Relaxed structures from a DFT study of interstitial Cu at the perfect screw dislocation in Si (Fd-3m)

They can include metastable forms and reference structures, such as a clean host or a free molecule. Learned potentials proposed many of the starting structures, and made any amorphous part.

The defect in the dipole's cell (CuSi576, charge +1), relaxed in r2SCAN:
577
Lattice="20.3435 -18.8596 1.9249 19.8426 18.8596 -1.9245 0 0 15.3992" pbc="T T T"
Si 28.893 9.818 -0.96
Si 13.287 8.966 -0.69
Si 26.66 9.076 -0.738
Si 13.281 6.611 -0.625
Si 15.506 9.773 -0.551
Si 24.414 13.012 -0.576
Si 17.765 5.879 -0.459
Si 24.439 5.932 -0.532
Si 19.975 9.043 -0.492
Si 22.196 9.849 -0.535
Si 15.507 12.131 -0.518
Si 22.191 12.207 -0.484
Si 19.982 6.687 -0.449
Si 17.724 12.935 -0.444
Si 17.793 3.525 -0.319
Si 17.704 15.289 -0.313
Si 19.914 16.107 -0.291
Si 13.573 -0.45 0.05
Si 26.656 -0.387 0.044
Si 15.737 0.366 -0.027
Si 39.066 0.389 0.009
Si 19.854 18.458 -0.045
Si 5.598 0.443 0.08
Si 24.642 -3.512 0.404
Si 13.506 -2.809 0.36
Si 28.777 0.503 0.382
Si 5.488 2.787 0.358
Si 34.533 3.481 0.385
Si 32.31 2.67 0.511
Si 11.321 -3.699 0.643
Si 26.864 -2.711 0.553
Si 7.72 3.509 0.608
Si 11.309 -6.018 0.717
Si 7.713 5.884 0.704
Si 29.147 -6.673 0.844
Si 30.017 6.668 0.839
Si 30.023 9.029 0.915
Si 9.057 -6.682 1.042
Si 9.928 9.015 0.973
Si 9.928 6.652 1.051
Si 31.362 -5.906 1.184
Si 27.739 3.656 1.216
Si 27.769 5.984 1.151
Si 12.164 9.759 1.192
Si 25.548 9.852 1.234
Si 31.36 -3.53 1.281
Si 14.412 5.847 1.347
Si 25.548 12.217 1.298
Si 6.765 -2.662 1.378
Si 12.207 2.68 1.351
Si 16.634 6.647 1.441
Si 23.324 6.712 1.404
Si 16.628 9.003 1.391
Si 23.32 9.069 1.372
Si 18.848 9.809 1.433
Si 14.383 12.913 1.394
Si 4.546 -3.485 1.5
Si 33.589 -2.801 1.53
Si 25.554 2.787 1.531
Si 14.428 3.488 1.494
Si 21.105 5.907 1.482
Si 18.841 12.164 1.476
Si 21.058 12.971 1.465
Si 10.289 -0.547 1.604
Si 18.915 2.737 1.64
Si 21.125 3.551 1.617
Si 21.03 15.324 1.605
Si 33.489 -0.457 1.823
Si 23.327 -0.387 1.93
Si 2.2 0.418 1.906
Si 12.409 0.356 1.885
Si 18.991 0.388 1.907
Si 25.486 0.434 1.868
Si 35.71 0.364 1.912
Si 16.784 -0.43 1.956
Si 6.678 -0.337 2.027
Si 19.161 -16.119 2.178
Si 21.372 -15.304 2.201
Si 21.277 -3.542 2.213
Si 16.833 -2.783 2.188
Si 21.35 -12.949 2.332
Si 19.089 -6.699 2.339
Si 14.621 -3.587 2.291
Si 23.487 -2.728 2.263
Si 35.66 2.708 2.262
Si 4.363 3.576 2.284
Si 16.886 -12.215 2.371
Si 23.568 -12.148 2.408
Si 16.877 -9.858 2.422
Si 23.567 -9.79 2.441
Si 19.099 -9.055 2.381
Si 14.633 -5.942 2.419
Si 21.307 -5.895 2.351
Si 14.663 -13.018 2.461
Si 25.791 -6.63 2.518
Si 10.157 -2.771 2.511
Si 12.415 -9.089 2.619
Si 25.787 -8.985 2.58
Si 12.418 -6.74 2.628
Si 28.042 -3.5 2.595
Si 31.158 3.494 2.556
Si 28.028 -5.868 2.708
Si 8.816 2.869 2.655
Si 31.156 5.857 2.692
Si 8.713 0.563 2.932
Si 28.785 0.581 2.903
Si 28.896 9.83 2.895
Si 7.937 -5.864 3.033
Si 11.061 5.85 3.044
Si 32.512 -6.749 3.109
Si 28.908 2.888 3.074
Si 26.664 6.71 3.14
Si 26.667 9.071 3.133
Si 7.949 -3.495 3.153
Si 30.25 -2.774 3.223
Si 11.064 3.484 3.184
Si 13.286 6.635 3.231
Si 13.28 8.997 3.167
Si 24.439 5.936 3.326
Si 15.506 9.781 3.3
Si 22.194 9.841 3.312
Si 15.5 12.138 3.331
Si 24.411 13.001 3.262
Si 34.716 -3.59 3.449
Si 17.759 5.871 3.389
Si 19.978 6.68 3.397
Si 19.973 9.036 3.355
Si 22.189 12.198 3.362
Si 17.719 12.942 3.408
Si 3.396 -2.716 3.482
Si 15.567 2.7 3.476
Si 17.782 3.514 3.528
Si 24.45 3.582 3.455
Si 17.695 15.298 3.541
Si 36.928 -2.784 3.552
Si 22.242 2.769 3.564
Si 19.907 16.11 3.564
Si 26.752 -0.344 3.745
Si 3.243 -0.376 3.821
Si 36.881 -0.431 3.786
Si 15.612 0.358 3.833
Si 22.282 0.42 3.838
Si 39.086 0.387 3.835
Si 19.834 18.46 3.831
Si 13.386 -0.457 3.932
Si 20.096 -0.402 3.863
Si 5.409 0.438 3.899
Si 32.507 0.363 3.861
Si 22.497 -16.092 4.1
Si 18.035 -15.341 4.136
Si 17.952 -3.568 4.128
Si 20.162 -2.754 4.108
Si 30.397 -0.558 4.144
Si 24.634 -3.491 4.249
Si 13.493 -2.801 4.21
Si 5.475 2.796 4.21
Si 34.525 3.493 4.247
Si 18.01 -12.985 4.275
Si 24.689 -12.931 4.335
Si 20.23 -12.178 4.266
Si 20.222 -9.821 4.308
Si 15.756 -6.723 4.332
Si 22.438 -6.659 4.301
Si 17.974 -5.922 4.258
Si 13.544 -12.236 4.432
Si 15.76 -9.08 4.363
Si 22.445 -9.018 4.351
Si 24.661 -5.853 4.398
Si 26.854 -2.671 4.371
Si 32.304 2.686 4.385
Si 26.912 -12.151 4.507
Si 13.541 -9.883 4.498
Si 26.912 -9.796 4.521
Si 11.261 -3.523 4.458
Si 7.66 3.685 4.495
Si 11.268 -5.898 4.553
Si 7.672 6.004 4.57
Si 29.149 -6.688 4.696
Si 30.022 6.662 4.683
Si 29.142 -9.046 4.768
Si 9.932 9.024 4.824
Si 30.023 9.024 4.761
Si 9.053 -6.665 4.899
Si 9.924 6.666 4.897
Si 31.402 -6.025 5.018
Si 27.802 5.906 5.027
Si 31.416 -3.706 5.09
Si 27.798 3.539 5.112
Si 12.161 9.774 5.069
Si 25.535 9.872 5.079
Si 25.534 12.227 5.149
Si 6.775 -2.694 5.198
Si 12.217 2.65 5.229
Si 14.412 5.833 5.194
Si 16.629 9.002 5.238
Si 23.315 9.071 5.222
Si 4.553 -3.501 5.336
Si 14.436 3.471 5.348
Si 21.099 5.91 5.332
Si 16.634 6.642 5.291
Si 23.316 6.714 5.255
Si 18.851 9.807 5.281
Si 18.845 12.165 5.321
Si 14.384 12.913 5.254
Si 21.065 12.974 5.312
Si 33.599 -2.811 5.379
Si 25.576 2.794 5.381
Si 21.042 15.33 5.45
Si 8.693 0.533 5.452
Si 18.909 2.739 5.487
Si 21.119 3.556 5.465
Si 33.669 -0.453 5.693
Si 6.574 -0.37 5.732
Si 18.975 0.388 5.74
Si 25.662 0.45 5.677
Si 16.784 -0.432 5.764
Si 23.448 -0.374 5.768
Si 2.198 0.416 5.806
Si 35.833 0.364 5.769
Si 12.306 0.325 5.878
Si 19.168 -16.122 6.023
Si 21.38 -15.312 6.046
Si 16.828 -2.782 6.029
Si 14.618 -3.59 6.136
Si 21.287 -3.531 6.066
Si 23.502 -2.717 6.118
Si 35.68 2.705 6.102
Si 4.36 3.575 6.14
Si 21.356 -12.957 6.18
Si 16.887 -12.208 6.223
Si 19.101 -9.049 6.233
Si 19.093 -6.693 6.193
Si 21.313 -5.887 6.203
Si 14.665 -13.01 6.321
Si 23.575 -12.154 6.258
Si 16.88 -9.851 6.274
Si 23.567 -9.798 6.29
Si 14.634 -5.945 6.261
Si 12.411 -9.084 6.442
Si 25.794 -9.018 6.423
Si 12.411 -6.727 6.431
Si 25.786 -6.656 6.36
Si 28.008 -3.506 6.41
Si 8.824 2.755 6.362
Si 31.13 3.491 6.424
Si 28.011 -5.872 6.548
Si 10.166 -2.88 6.504
Si 31.141 5.86 6.547
Si 30.377 -0.589 6.65
Si 28.894 9.822 6.74
Si 10.27 -0.575 6.781
Si 7.92 -5.86 6.891
Si 30.256 -2.892 6.929
Si 11.045 5.846 6.887
Si 32.507 -6.731 7.004
Si 7.918 -3.495 7.032
Si 28.916 2.779 7.044
Si 11.032 3.478 7.006
Si 26.651 6.741 6.952
Si 13.287 8.965 7.01
Si 26.658 9.086 6.963
Si 13.282 6.61 7.075
Si 15.506 9.773 7.149
Si 24.416 13.009 7.123
Si 17.766 5.879 7.241
Si 24.44 5.937 7.169
Si 19.976 9.043 7.208
Si 22.197 9.848 7.164
Si 15.507 12.131 7.181
Si 22.191 12.206 7.215
Si 34.711 -3.593 7.303
Si 3.417 -2.719 7.324
Si 15.584 2.708 7.335
Si 24.448 3.582 7.298
Si 19.984 6.686 7.251
Si 17.725 12.934 7.256
Si 36.921 -2.782 7.413
Si 22.24 2.771 7.406
Si 17.794 3.525 7.382
Si 17.704 15.289 7.387
Si 19.915 16.107 7.408
Si 32.399 0.326 7.565
Si 3.373 -0.375 7.679
Si 20.091 -0.4 7.696
Si 26.65 -0.376 7.716
Si 36.875 -0.433 7.682
Si 15.739 0.367 7.675
Si 22.299 0.42 7.652
Si 39.064 0.388 7.71
Si 19.852 18.458 7.655
Si 13.574 -0.449 7.751
Si 5.598 0.442 7.78
Si 28.763 0.547 7.893
Si 22.491 -16.09 7.961
Si 18.046 -15.335 7.981
Si 17.946 -3.561 7.976
Si 20.159 -2.751 7.955
Si 18.017 -12.982 8.121
Si 20.234 -12.177 8.112
Si 17.969 -5.917 8.107
Si 24.64 -3.508 8.098
Si 13.507 -2.808 8.06
Si 5.488 2.787 8.058
Si 34.531 3.476 8.083
Si 24.691 -12.93 8.195
Si 20.225 -9.822 8.156
Si 15.756 -9.077 8.214
Si 22.445 -9.02 8.199
Si 15.749 -6.72 8.183
Si 22.437 -6.664 8.15
Si 24.66 -5.866 8.243
Si 26.859 -2.7 8.238
Si 32.313 2.653 8.199
Si 13.53 -12.223 8.283
Si 13.527 -9.859 8.346
Si 11.322 -3.698 8.343
Si 7.72 3.509 8.308
Si 26.907 -12.131 8.405
Si 26.909 -9.78 8.398
Si 11.31 -6.016 8.417
Si 7.713 5.883 8.404
Si 29.145 -6.674 8.54
Si 30.021 6.68 8.538
Si 29.145 -9.038 8.619
Si 30.026 9.038 8.616
Si 9.058 -6.68 8.741
Si 9.928 9.015 8.671
Si 9.928 6.651 8.751
Si 31.361 -5.912 8.883
Si 27.752 3.704 8.917
Si 27.769 6.021 8.858
Si 12.164 9.758 8.892
Si 25.548 9.853 8.938
Si 31.358 -3.539 8.966
Si 14.412 5.846 9.047
Si 25.548 12.218 9.001
Si 6.765 -2.663 9.077
Si 12.207 2.68 9.051
Si 16.634 6.647 9.14
Si 23.324 6.715 9.105
Si 16.629 9.004 9.09
Si 23.32 9.071 9.073
Si 18.849 9.808 9.132
Si 14.383 12.911 9.094
Si 4.548 -3.487 9.198
Si 33.585 -2.805 9.231
Si 25.573 2.815 9.229
Si 14.427 3.489 9.194
Si 21.106 5.908 9.184
Si 18.841 12.164 9.175
Si 21.059 12.97 9.164
Si 10.289 -0.547 9.303
Si 18.917 2.738 9.341
Si 21.128 3.552 9.318
Si 21.031 15.324 9.304
Si 33.48 -0.461 9.509
Si 23.361 -0.375 9.638
Si 2.199 0.418 9.606
Si 12.408 0.356 9.584
Si 18.993 0.389 9.611
Si 35.704 0.362 9.611
Si 25.527 0.463 9.567
Si 16.786 -0.429 9.659
Si 6.678 -0.338 9.727
Si 19.161 -16.12 9.878
Si 21.371 -15.304 9.9
Si 21.284 -3.536 9.913
Si 16.835 -2.781 9.888
Si 21.349 -12.949 10.031
Si 19.092 -6.697 10.039
Si 14.622 -3.585 9.991
Si 23.497 -2.72 9.962
Si 35.66 2.706 9.958
Si 4.363 3.575 9.984
Si 16.886 -12.216 10.07
Si 23.568 -12.148 10.108
Si 16.878 -9.857 10.122
Si 23.566 -9.791 10.141
Si 19.1 -9.053 10.08
Si 14.635 -5.939 10.119
Si 21.311 -5.891 10.051
Si 14.663 -13.02 10.158
Si 25.788 -6.632 10.215
Si 10.157 -2.77 10.211
Si 31.169 3.493 10.241
Si 12.418 -9.084 10.319
Si 25.786 -8.987 10.279
Si 12.42 -6.736 10.328
Si 28.024 -3.504 10.282
Si 28.024 -5.872 10.405
Si 28.831 0.583 10.414
Si 8.815 2.869 10.355
Si 31.16 5.857 10.387
Si 8.713 0.563 10.631
Si 28.896 9.833 10.596
Si 7.937 -5.863 10.733
Si 28.919 2.886 10.747
Si 11.061 5.85 10.744
Si 32.513 -6.751 10.807
Si 26.664 6.716 10.849
Si 26.668 9.076 10.842
Si 7.949 -3.494 10.853
Si 30.234 -2.804 10.907
Si 11.063 3.484 10.883
Si 13.286 6.635 10.931
Si 13.28 8.997 10.867
Si 24.44 5.941 11.028
Si 15.507 9.781 10.999
Si 22.193 9.842 11.012
Si 15.501 12.137 11.031
Si 24.411 13.002 10.964
Si 34.717 -3.592 11.148
Si 17.759 5.872 11.088
Si 19.978 6.681 11.097
Si 19.973 9.037 11.055
Si 22.189 12.199 11.063
Si 17.719 12.942 11.108
Si 3.397 -2.717 11.181
Si 15.566 2.7 11.175
Si 17.782 3.515 11.227
Si 24.452 3.588 11.152
Si 17.696 15.298 11.241
Si 36.928 -2.784 11.251
Si 22.245 2.771 11.264
Si 19.908 16.11 11.263
Si 3.244 -0.377 11.52
Si 36.877 -0.431 11.485
Si 26.829 -0.336 11.451
Si 15.609 0.358 11.532
Si 22.298 0.422 11.54
Si 39.084 0.387 11.535
Si 19.834 18.46 11.529
Si 13.383 -0.457 11.632
Si 20.107 -0.401 11.565
Si 5.409 0.438 11.598
Si 32.521 0.368 11.567
Si 30.405 -0.559 11.699
Si 22.497 -16.092 11.799
Si 18.035 -15.342 11.836
Si 17.954 -3.567 11.828
Si 20.166 -2.752 11.808
Si 24.64 -3.487 11.949
Si 13.493 -2.801 11.909
Si 5.475 2.796 11.909
Si 34.529 3.493 11.945
Si 18.01 -12.985 11.974
Si 24.689 -12.931 12.035
Si 20.23 -12.178 11.966
Si 20.223 -9.82 12.008
Si 15.758 -6.722 12.032
Si 22.441 -6.656 12.001
Si 17.976 -5.921 11.957
Si 13.546 -12.235 12.129
Si 15.762 -9.079 12.062
Si 22.446 -9.016 12.051
Si 24.665 -5.851 12.098
Si 26.864 -2.671 12.077
Si 32.306 2.69 12.079
Si 26.912 -12.151 12.207
Si 13.543 -9.882 12.197
Si 26.912 -9.796 12.22
Si 11.261 -3.522 12.158
Si 7.66 3.686 12.195
Si 11.269 -5.897 12.253
Si 7.672 6.004 12.27
Si 29.148 -6.688 12.395
Si 30.027 6.658 12.379
Si 29.142 -9.047 12.467
Si 9.932 9.025 12.523
Si 30.023 9.022 12.46
Si 9.053 -6.663 12.6
Si 9.925 6.667 12.596
Si 31.401 -6.024 12.715
Si 27.814 5.891 12.727
Si 31.418 -3.703 12.782
Si 27.807 3.504 12.796
Si 12.161 9.777 12.768
Si 25.533 9.875 12.785
Si 6.775 -2.694 12.898
Si 12.216 2.65 12.928
Si 14.411 5.833 12.894
Si 16.629 9.002 12.938
Si 23.314 9.072 12.924
Si 25.534 12.229 12.852
Si 4.553 -3.501 13.037
Si 14.435 3.471 13.047
Si 21.097 5.911 13.032
Si 16.633 6.643 12.99
Si 23.314 6.715 12.956
Si 18.851 9.808 12.98
Si 18.845 12.165 13.021
Si 14.385 12.913 12.953
Si 21.065 12.974 13.012
Si 33.601 -2.813 13.078
Cu 28.783 0.519 13.102
Si 25.574 2.796 13.08
Si 21.041 15.331 13.15
Si 8.693 0.533 13.152
Si 18.908 2.739 13.185
Si 21.117 3.557 13.163
Si 33.667 -0.456 13.4
Si 6.574 -0.37 13.432
Si 18.972 0.388 13.434
Si 25.7 0.455 13.392
Si 16.782 -0.432 13.46
Si 23.467 -0.38 13.467
Si 2.199 0.416 13.504
Si 35.832 0.364 13.47
Si 12.304 0.325 13.578
Si 19.167 -16.123 13.722
Si 21.379 -15.313 13.746
Si 16.827 -2.782 13.728
Si 14.617 -3.591 13.835
Si 21.289 -3.53 13.767
Si 23.508 -2.721 13.821
Si 35.679 2.705 13.803
Si 4.36 3.575 13.84
Si 21.355 -12.957 13.879
Si 16.888 -12.208 13.923
Si 19.102 -9.048 13.933
Si 19.095 -6.692 13.892
Si 21.315 -5.887 13.903
Si 14.666 -13.01 14.019
Si 23.575 -12.154 13.957
Si 16.88 -9.851 13.974
Si 23.567 -9.798 13.99
Si 14.634 -5.946 13.96
Si 12.411 -9.086 14.141
Si 25.794 -9.018 14.123
Si 12.41 -6.728 14.13
Si 25.787 -6.656 14.061
Si 28.006 -3.51 14.116
Si 8.824 2.756 14.061
Si 31.131 3.479 14.117
Si 28.012 -5.877 14.249
Si 10.166 -2.88 14.204
Si 31.138 5.852 14.246
Si 10.27 -0.575 14.482
Si 30.382 -0.599 14.497
Si 7.92 -5.859 14.592
Si 30.256 -2.91 14.623
Si 11.044 5.846 14.587
Si 32.506 -6.727 14.704
Si 7.918 -3.494 14.732
Si 28.932 2.701 14.736
Si 11.032 3.478 14.706
Si 26.654 6.725 14.65
Si 34.713 -3.593 15.004
Si 3.416 -2.718 15.023
Si 15.583 2.708 15.034
Si 24.444 3.577 15.001
Si 36.922 -2.782 15.112
Si 22.235 2.769 15.103
Si 22.294 0.417 15.342
Si 32.422 0.351 15.28
Si 3.374 -0.374 15.379
Si 20.086 -0.403 15.387
Si 36.878 -0.432 15.383
Si 22.491 -16.09 15.66
Si 18.046 -15.336 15.681
Si 17.944 -3.563 15.674
Si 20.156 -2.753 15.654
Si 18.016 -12.982 15.821
Si 20.234 -12.178 15.811
Si 17.967 -5.92 15.807
Si 24.691 -12.929 15.895
Si 20.224 -9.823 15.856
Si 15.754 -9.08 15.914
Si 22.446 -9.021 15.899
Si 15.747 -6.723 15.883
Si 22.437 -6.665 15.851
Si 24.66 -5.869 15.946
Si 13.529 -12.229 15.983
Si 13.525 -9.864 16.045
Si 26.907 -12.13 16.105
Si 26.91 -9.779 16.098
Si 29.146 -9.037 16.319
